Relaxed crystal structures

BiSI (P3m1), relaxed in r2SCAN+rVV10:
{"group": "P3m1", "cell": {"a": 4.145, "c": 6.616}, "sites": [["Bi", "1a", 0, 0, 0], ["S", "1b", "1/3", "2/3", 0.203], ["I", "1c", "2/3", "1/3", 0.6725]]}

BiOI (P3m1), relaxed in r2SCAN+rVV10:
{"group": "P3m1", "cell": {"a": 3.887, "c": 5.728}, "sites": [["Bi", "1a", 0, 0, 0], ["O", "1b", "1/3", "2/3", 0.0979], ["I", "1c", "2/3", "1/3", 0.5972]]}

Bi3OS2I3 (P31m), relaxed in r2SCAN+rVV10:
{"group": "P31m", "cell": {"a": 7.015, "c": 6.607}, "sites": [["Bi", "3c", 0.3125, 0, 0], ["O", "1a", 0, 0, 0.1056], ["S", "2b", "1/3", "2/3", 0.2012], ["I", "3c", 0.657, 0, 0.6659]]}

BiTeF (P3m1), relaxed in r2SCAN+rVV10:
{"group": "P3m1", "cell": {"a": 4.207, "c": 4.852}, "sites": [["Bi", "1a", 0, 0, 0], ["F", "1b", "1/3", "2/3", 0.145], ["Te", "1c", "2/3", "1/3", 0.6341]]}

BiTeF (P3m1), relaxed in r2SCAN:
{"group": "P3m1", "cell": {"a": 4.199, "c": 5.097}, "sites": [["Bi", "1a", 0, 0, 0], ["F", "1b", "1/3", "2/3", 0.1493], ["Te", "1c", "2/3", "1/3", 0.6508]]}

Bi3TeI3F4 (P3m1), relaxed in r2SCAN+rVV10:
{"group": "P3m1", "cell": {"a": 8.268, "c": 5.192}, "sites": [["Bi", "3d", 0.4954, 0.5046, 0], ["F", "1c", "2/3", "1/3", 0.108], ["F", "3d", 0.1926, 0.8074, 0.1545], ["Te", "1b", "1/3", "2/3", 0.6359], ["I", "3d", 0.8388, 0.1612, 0.6417]]}

BaBi3Te3IF4 (P3m1), relaxed in r2SCAN+rVV10:
{"group": "P3m1", "cell": {"a": 8.61, "c": 4.789}, "sites": [["Bi", "3d", 0.5089, 0.4911, 0], ["Ba", "1a", 0, 0, 0.1234], ["F", "1c", "2/3", "1/3", 0.1123], ["F", "3d", 0.1758, 0.8242, 0.1237], ["I", "1b", "1/3", "2/3", 0.6265], ["Te", "3d", 0.8274, 0.1726, 0.6214]]}

BiTeF (R3m), relaxed in r2SCAN+rVV10:
{"group": "R3m", "cell": {"a": 4.155, "c": 16.239}, "sites": [["Bi", "3a", 0, 0, 0], ["Te", "3a", 0, 0, 0.2225], ["F", "3a", 0, 0, 0.7174]]}

Bi4OTe3IF3 (P3m1), relaxed in r2SCAN+rVV10:
{"group": "P3m1", "cell": {"a": 8.351, "c": 4.915}, "sites": [["Bi", "3d", 0.5151, 0.4849, 0], ["Bi", "1a", 0, 0, -0.0174], ["O", "1c", "2/3", "1/3", 0.1178], ["F", "3d", 0.1642, 0.8358, 0.115], ["I", "1b", "1/3", "2/3", 0.6047], ["Te", "3d", 0.8339, 0.1661, 0.6116]]}

Bi4OTe3IF3 (P3m1), relaxed in r2SCAN:
{"group": "P3m1", "cell": {"a": 8.344, "c": 5.159}, "sites": [["Bi", "3d", 0.5155, 0.4845, 0], ["Bi", "1a", 0, 0, -0.0135], ["O", "1c", "2/3", "1/3", 0.1201], ["F", "3d", 0.1631, 0.8369, 0.124], ["I", "1b", "1/3", "2/3", 0.6239], ["Te", "3d", 0.8338, 0.1662, 0.6307]]}

Bi4OTe3IF3 (Cm), relaxed in r2SCAN+rVV10:
{"group": "Cm", "cell": {"a": 8.44, "b": 8.214, "c": 8.854, "beta": 90.4}, "sites": [["Bi", "2a", 0.01, 0, 0.18], ["Bi", "2a", 0.5033, 0, 0.1694], ["Bi", "4b", 0.2876, 0.2192, 0.8364], ["O", "2a", 0.3242, 0, -0.0177], ["F", "2a", 0.8311, 0, -0.0042], ["F", "4b", 0.078, 0.2522, -0.0178], ["Te", "4b", 0.3224, 0.2505, 0.3319], ["Te", "2a", 0.0895, 0, 0.6519], ["I", "2a", 0.5828, 0, 0.6565]]}

Bi4OTe3IF3 (R-3m), relaxed in r2SCAN+rVV10:
{"group": "R-3m", "cell": {"a": 8.364, "c": 31.696}, "sites": [["Bi", "18h", 0.1823, 0.8177, 0.946], ["Bi", "6c", 0, 0, 0.6093], ["O", "6c", 0, 0, 0.3022], ["F", "18h", 0.8291, 0.1709, 0.9745], ["I", "6c", 0, 0, 0.8863], ["Te", "18h", 0.5004, 0.4996, 0.8858]]}
